Relaxed structures: Pm-3m SrTiO3(100) on P212121 As2O5(100)

5 cells of SrTiO3(100) on 1 of As2O5(100), with [02-1] along [010]; the film is strained by −0.8% and −2.8% in the plane and +1.4% along its normal. The learned potential PET-MAD placed the film on the substrate, for up to three pairs of terminations. DFT then relaxed up to 6 Å on each side of the interface, with the rest of the substrate held and the rest of the film rigid, and the same atoms of each slab alone.

The strained slab of Pm-3m SrTiO3(100) alone (75 O, 25 Sr and 25 Ti atoms), relaxed in r2SCAN+rVV10:
125
Lattice="8.477 0 0 0 8.6553 0 0 0 32" pbc="T T F"
O 6.425 0.494 7.103
O 1.339 2.225 7.103
O 4.73 3.956 7.103
O 8.12 5.687 7.103
O 3.034 7.418 7.103
Sr 3.882 1.362 7.288
Sr 7.273 3.093 7.288
Sr 2.187 4.824 7.288
Sr 5.577 6.555 7.288
Sr 0.491 8.286 7.288
Ti 6.425 0.495 9.035
Ti 1.338 2.227 9.035
Ti 4.729 3.958 9.035
Ti 8.12 5.689 9.035
Ti 3.034 7.42 9.035
O 2.186 0.494 9.074
O 8.121 1.359 9.078
O 5.577 2.225 9.074
O 3.034 3.09 9.078
O 0.491 3.956 9.074
O 6.425 4.821 9.078
O 3.882 5.687 9.074
O 1.339 6.552 9.078
O 7.272 7.418 9.074
O 4.73 8.283 9.078
O 6.425 0.494 11.056
Sr 3.883 1.361 11.094
O 1.339 2.225 11.056
Sr 7.274 3.092 11.094
O 4.729 3.956 11.056
Sr 2.188 4.823 11.094
O 8.12 5.688 11.056
Sr 5.578 6.554 11.094
O 3.034 7.419 11.056
Sr 0.492 8.286 11.094
O 2.186 0.495 13.021
Ti 6.425 0.495 13.021
O 8.12 1.361 13.021
Ti 1.339 2.226 13.021
O 5.577 2.226 13.021
O 3.034 3.092 13.021
O 0.491 3.957 13.021
Ti 4.73 3.957 13.021
O 6.425 4.823 13.021
O 3.882 5.688 13.021
Ti 8.12 5.688 13.021
O 1.339 6.554 13.021
Ti 3.034 7.419 13.021
O 7.273 7.419 13.021
O 4.73 8.285 13.021
O 6.425 0.495 14.999
Sr 3.882 1.361 14.999
O 1.339 2.226 14.999
Sr 7.273 3.092 14.999
O 4.73 3.957 14.999
Sr 2.186 4.823 14.999
O 8.12 5.688 14.999
Sr 5.577 6.554 14.999
O 3.034 7.419 14.999
Sr 0.491 8.285 14.999
O 2.186 0.495 16.977
Ti 6.425 0.495 16.977
O 8.12 1.361 16.977
Ti 1.339 2.226 16.977
O 5.577 2.226 16.977
O 3.034 3.092 16.977
O 0.491 3.957 16.977
Ti 4.73 3.957 16.977
O 6.425 4.823 16.977
O 3.882 5.688 16.977
Ti 8.12 5.688 16.977
O 1.339 6.554 16.977
Ti 3.034 7.419 16.977
O 7.273 7.419 16.977
O 4.73 8.285 16.977
O 6.425 0.495 18.954
Sr 3.882 1.361 18.954
O 1.339 2.226 18.954
Sr 7.273 3.092 18.954
O 4.73 3.957 18.954
Sr 2.186 4.823 18.954
O 8.12 5.688 18.954
Sr 5.577 6.554 18.954
O 3.034 7.419 18.954
Sr 0.491 8.285 18.954
O 2.19 0.494 20.914
Ti 6.418 0.496 20.898
O 8.125 1.357 20.923
Ti 1.332 2.227 20.898
O 5.581 2.225 20.914
O 3.038 3.088 20.923
O 0.495 3.956 20.914
Ti 4.723 3.958 20.898
O 6.429 4.819 20.923
O 3.886 5.687 20.914
Ti 8.114 5.689 20.898
O 1.343 6.55 20.923
Ti 3.027 7.42 20.898
O 7.277 7.418 20.914
O 4.734 8.281 20.923
O 6.427 0.493 22.887
O 1.34 2.224 22.887
O 4.731 3.956 22.887
O 8.122 5.687 22.887
O 3.036 7.418 22.887
Sr 3.882 1.36 22.979
Sr 7.273 3.091 22.979
Sr 2.187 4.822 22.979
Sr 5.578 6.553 22.979
Sr 0.492 8.284 22.979
Ti 6.426 0.494 24.745
Ti 1.34 2.225 24.745
Ti 4.731 3.956 24.745
Ti 8.122 5.687 24.745
Ti 3.035 7.418 24.745
O 2.188 0.495 24.811
O 5.579 2.226 24.811
O 0.493 3.957 24.811
O 3.884 5.688 24.811
O 7.275 7.419 24.811
O 8.123 1.36 24.892
O 3.037 3.091 24.892
O 6.428 4.822 24.892
O 1.342 6.553 24.892
O 4.732 8.284 24.892

The interface (32 As, 155 O, 25 Sr and 25 Ti atoms), relaxed in r2SCAN+rVV10:
237
Lattice="8.477 0 0 0 8.6553 0 0 0 53.76" pbc="T T F"
O 7.46 2.212 7.338
O 1.593 1.236 8.233
O 4.351 1.168 8.285
O 1.888 8.498 8.433
As 8.322 1.661 8.573
As 5.561 5.019 8.605
O 4.284 3.909 9.201
O 8.014 0.108 9.298
As 4.475 2.191 9.51
O 4.971 6.494 9.559
O 6.882 4.634 9.681
O 0.086 2.736 9.905
As 1.028 7.979 9.932
O 6.08 2.087 10.171
O 2.28 6.628 10.186
O 8.324 6.819 10.517
O 3.3 2.152 10.792
As 3.882 6.777 10.808
As 7.144 3.337 10.896
O 1.429 0.397 11.176
O 4.11 8.427 11.155
O 8.43 4.377 11.771
O 5.777 3.91 11.941
As 2.971 0.901 12.045
As 8.202 6.02 12.024
O 7.524 2.022 12.123
O 4.021 5.786 12.165
O 6.591 6.431 12.38
O 1.916 2.174 12.85
O 4.447 1.439 12.963
O 0.958 6.446 13.067
As 0.282 1.867 13.242
As 5.522 5.154 13.18
O 2.687 8.304 13.32
O 0.039 0.206 13.522
O 4.277 4.122 14.005
O 6.922 4.696 14.214
As 4.519 2.456 14.304
As 1.291 7.803 14.332
O 5.162 6.545 14.39
O 0.182 2.88 14.574
O 6.151 2.177 14.724
O 2.326 6.505 15.121
O 8.294 7.207 15.271
O 3.315 2.217 15.454
As 7.186 3.476 15.512
As 3.958 6.784 15.541
O 1.555 0.368 15.63
O 4.2 8.449 15.839
O 8.438 4.534 16.323
O 5.794 3.959 16.532
As 8.197 6.199 16.622
As 2.948 0.852 16.65
O 7.553 2.111 16.708
O 4.056 5.776 16.892
O 6.565 6.478 17.041
O 1.912 2.151 17.438
O 4.421 1.448 17.588
As 5.529 5.18 17.83
O 0.924 6.438 17.772
As 0.28 1.872 17.858
O 2.683 8.287 17.948
O 0.039 0.206 18.157
O 4.277 4.122 18.64
O 6.922 4.696 18.849
As 4.519 2.456 18.939
O 5.162 6.545 19.025
As 1.291 7.803 18.968
O 0.182 2.88 19.209
O 6.151 2.177 19.359
O 2.326 6.505 19.756
O 8.294 7.207 19.906
O 3.315 2.217 20.09
As 7.186 3.476 20.147
As 3.958 6.784 20.176
O 1.555 0.368 20.266
O 4.2 8.449 20.474
O 8.427 4.535 20.942
O 5.815 3.969 21.199
As 8.197 6.192 21.237
As 2.947 0.842 21.282
O 7.583 2.143 21.375
O 4.074 5.787 21.529
O 6.595 6.484 21.736
O 1.919 2.139 22.1
O 4.425 1.43 22.213
O 1.015 6.4 22.268
As 0.295 1.816 22.503
As 5.526 5.197 22.503
O 2.723 8.267 22.554
O 0.086 0.158 22.685
O 4.332 4.075 23.317
As 4.665 2.414 23.544
O 6.952 4.723 23.544
As 1.326 7.7 23.515
O 5.13 6.466 23.747
O 6.288 2.181 23.857
O 0.256 2.699 23.978
O 2.378 6.433 24.29
O 8.354 7.149 24.373
O 1.594 0.338 24.782
As 7.363 3.545 24.753
O 3.626 2.142 24.868
As 3.942 6.542 24.97
O 4.202 8.224 25.358
O 0.155 4.645 25.5
As 2.931 0.741 25.782
As 8.305 6.317 25.876
O 6.672 3.12 26.181
O 4.024 5.598 26.303
O 6.785 6.637 26.395
O 1.113 6.824 26.812
Sr 2.236 5.03 28.242
Sr 5.557 6.498 28.425
O 1.338 2.273 28.64
Sr 7.224 3.066 28.56
O 6.373 0.523 28.667
O 4.685 3.913 28.684
O 8.077 5.434 28.683
O 3.165 7.541 28.661
Sr 0.484 8.323 28.687
Sr 3.902 1.402 28.814
Ti 6.426 0.483 30.504
Ti 1.328 2.274 30.489
Ti 4.709 3.983 30.511
Ti 8.118 5.651 30.475
O 1.332 6.562 30.511
Ti 3.046 7.426 30.49
O 2.17 0.5 30.616
O 8.125 1.349 30.632
O 3.861 5.694 30.614
O 7.279 7.402 30.553
O 5.581 2.229 30.654
O 3.043 3.05 30.709
O 6.402 4.822 30.699
O 4.724 8.313 30.735
O 0.477 3.939 30.751
Sr 7.258 3.079 32.548
Sr 2.181 4.83 32.539
Sr 5.582 6.555 32.538
Sr 0.495 8.288 32.54
O 6.453 0.48 32.634
Sr 3.873 1.362 32.568
O 1.331 2.198 32.644
O 4.714 3.967 32.642
O 8.133 5.726 32.63
O 2.998 7.402 32.624
O 2.182 0.493 34.551
Ti 6.421 0.493 34.551
O 8.116 1.358 34.551
Ti 1.335 2.224 34.551
O 5.573 2.224 34.551
O 3.03 3.089 34.551
O 0.487 3.955 34.551
Ti 4.726 3.955 34.551
O 6.421 4.82 34.551
O 3.878 5.686 34.551
Ti 8.116 5.686 34.551
O 1.335 6.551 34.551
Ti 3.03 7.417 34.551
O 7.269 7.417 34.551
O 4.726 8.283 34.551
O 6.421 0.493 36.529
Sr 3.878 1.358 36.529
O 1.335 2.224 36.529
Sr 7.269 3.089 36.529
O 4.726 3.955 36.529
Sr 2.182 4.82 36.529
O 8.116 5.686 36.529
Sr 5.573 6.551 36.529
O 3.03 7.417 36.529
Sr 0.487 8.283 36.529
O 2.182 0.493 38.507
Ti 6.421 0.493 38.507
O 8.116 1.358 38.507
Ti 1.335 2.224 38.507
O 5.573 2.224 38.507
O 3.03 3.089 38.507
O 0.487 3.955 38.507
Ti 4.726 3.955 38.507
O 6.421 4.82 38.507
O 3.878 5.686 38.507
Ti 8.116 5.686 38.507
O 1.335 6.551 38.507
Ti 3.03 7.417 38.507
O 7.269 7.417 38.507
O 4.726 8.283 38.507
O 6.421 0.493 40.484
Sr 3.878 1.358 40.484
O 1.335 2.224 40.484
Sr 7.269 3.089 40.484
O 4.726 3.955 40.484
Sr 2.182 4.82 40.484
O 8.116 5.686 40.484
Sr 5.573 6.551 40.484
O 3.03 7.417 40.484
Sr 0.487 8.283 40.484
O 2.186 0.491 42.444
Ti 6.414 0.493 42.428
Ti 1.328 2.224 42.428
O 5.577 2.223 42.444
O 0.491 3.954 42.444
Ti 4.719 3.956 42.428
O 3.882 5.685 42.444
Ti 8.11 5.687 42.428
Ti 3.023 7.418 42.428
O 7.272 7.416 42.444
O 8.121 1.355 42.453
O 3.034 3.086 42.453
O 6.425 4.817 42.453
O 1.339 6.548 42.453
O 4.73 8.279 42.453
O 6.423 0.491 44.417
O 1.336 2.222 44.417
O 4.727 3.953 44.417
O 8.118 5.684 44.417
O 3.032 7.415 44.417
Sr 3.878 1.358 44.509
Sr 7.269 3.089 44.509
Sr 2.183 4.82 44.509
Sr 5.574 6.551 44.509
Sr 0.488 8.282 44.509
O 2.184 0.493 46.341
Ti 6.422 0.492 46.275
Ti 1.336 2.223 46.275
O 5.575 2.224 46.341
O 0.489 3.955 46.341
Ti 4.727 3.954 46.275
O 3.88 5.686 46.341
Ti 8.118 5.685 46.275
Ti 3.031 7.416 46.275
O 7.271 7.417 46.341
O 8.119 1.358 46.422
O 3.033 3.089 46.422
O 6.424 4.82 46.422
O 1.338 6.551 46.422
O 4.729 8.282 46.422

The strained slab of Pm-3m SrTiO3(100) alone (75 O, 25 Sr and 25 Ti atoms), relaxed in r2SCAN+rVV10:
125
Lattice="8.477 0 0 0 8.6553 0 0 0 32" pbc="T T F"
O 4.108 0.798 7.114
O 0.717 2.529 7.114
O 5.803 4.26 7.114
O 2.413 5.991 7.114
O 7.499 7.722 7.113
Ti 2.382 1.607 7.243
O 6.647 1.658 7.186
Ti 7.468 3.338 7.243
O 3.257 3.389 7.185
Ti 4.077 5.069 7.243
O 8.342 5.121 7.184
Ti 0.686 6.8 7.242
O 4.952 6.851 7.186
Ti 5.772 8.531 7.243
O 1.561 8.582 7.184
Sr 8.326 0.76 9.001
Sr 4.935 2.491 9.002
Sr 1.544 4.222 9.002
Sr 6.63 5.954 9.002
Sr 3.24 7.684 9.002
O 2.398 1.641 9.103
O 7.485 3.373 9.103
O 4.093 5.103 9.104
O 0.702 6.835 9.103
O 5.789 8.566 9.103
O 4.092 0.775 11.077
Ti 2.395 1.629 11.094
O 6.633 1.638 11.086
O 0.701 2.506 11.077
O 3.243 3.369 11.086
Ti 7.481 3.36 11.094
O 5.787 4.237 11.077
Ti 4.09 5.091 11.094
O 8.329 5.1 11.086
O 2.397 5.968 11.077
Ti 0.699 6.822 11.094
O 4.938 6.832 11.086
O 7.483 7.699 11.077
O 1.548 8.562 11.086
Ti 5.786 8.553 11.094
Sr 8.329 0.77 13.043
O 2.395 1.635 13.043
Sr 4.938 2.501 13.043
O 7.481 3.366 13.043
Sr 1.547 4.232 13.043
O 4.09 5.097 13.043
Sr 6.633 5.963 13.043
O 0.699 6.828 13.043
Sr 3.242 7.694 13.043
O 5.785 8.559 13.043
O 4.09 0.77 15.021
Ti 2.395 1.635 15.021
O 6.633 1.635 15.021
O 0.699 2.501 15.021
O 3.242 3.366 15.021
Ti 7.481 3.366 15.021
O 5.785 4.232 15.021
Ti 4.09 5.097 15.021
O 8.329 5.097 15.021
O 2.395 5.963 15.021
Ti 0.699 6.828 15.021
O 4.938 6.828 15.021
O 7.481 7.694 15.021
O 1.547 8.559 15.021
Ti 5.785 8.559 15.021
Sr 8.329 0.77 16.998
O 2.395 1.635 16.998
Sr 4.938 2.501 16.998
O 7.481 3.366 16.998
Sr 1.547 4.232 16.998
O 4.09 5.097 16.998
Sr 6.633 5.963 16.998
O 0.699 6.828 16.998
Sr 3.242 7.694 16.998
O 5.785 8.559 16.998
O 4.09 0.77 18.976
Ti 2.395 1.635 18.976
O 6.633 1.635 18.976
O 0.699 2.501 18.976
O 3.242 3.366 18.976
Ti 7.481 3.366 18.976
O 5.785 4.232 18.976
Ti 4.09 5.097 18.976
O 8.329 5.097 18.976
O 2.395 5.963 18.976
Ti 0.699 6.828 18.976
O 4.938 6.828 18.976
O 7.481 7.694 18.976
O 1.547 8.559 18.976
Ti 5.785 8.559 18.976
Sr 8.332 0.769 20.901
O 2.394 1.637 20.935
Sr 4.942 2.5 20.901
O 7.48 3.368 20.935
Sr 1.551 4.231 20.901
O 4.09 5.099 20.935
Sr 6.637 5.962 20.901
O 0.699 6.83 20.935
Sr 3.246 7.693 20.901
O 5.785 8.561 20.935
O 4.09 0.772 22.916
O 6.632 1.637 22.923
O 0.699 2.503 22.916
O 3.241 3.368 22.923
O 5.785 4.234 22.916
O 8.327 5.099 22.923
O 2.394 5.965 22.916
O 4.936 6.83 22.923
O 7.481 7.696 22.916
O 1.546 8.561 22.923
Ti 2.398 1.634 22.961
Ti 7.485 3.365 22.961
Ti 4.094 5.096 22.961
Ti 0.703 6.827 22.961
Ti 5.789 8.558 22.961
Sr 8.334 0.766 24.707
Sr 4.943 2.497 24.707
Sr 1.552 4.229 24.707
Sr 6.638 5.96 24.707
Sr 3.248 7.691 24.707
O 2.394 1.638 24.891
O 7.48 3.369 24.891
O 4.089 5.1 24.891
O 0.698 6.831 24.891
O 5.784 8.562 24.891
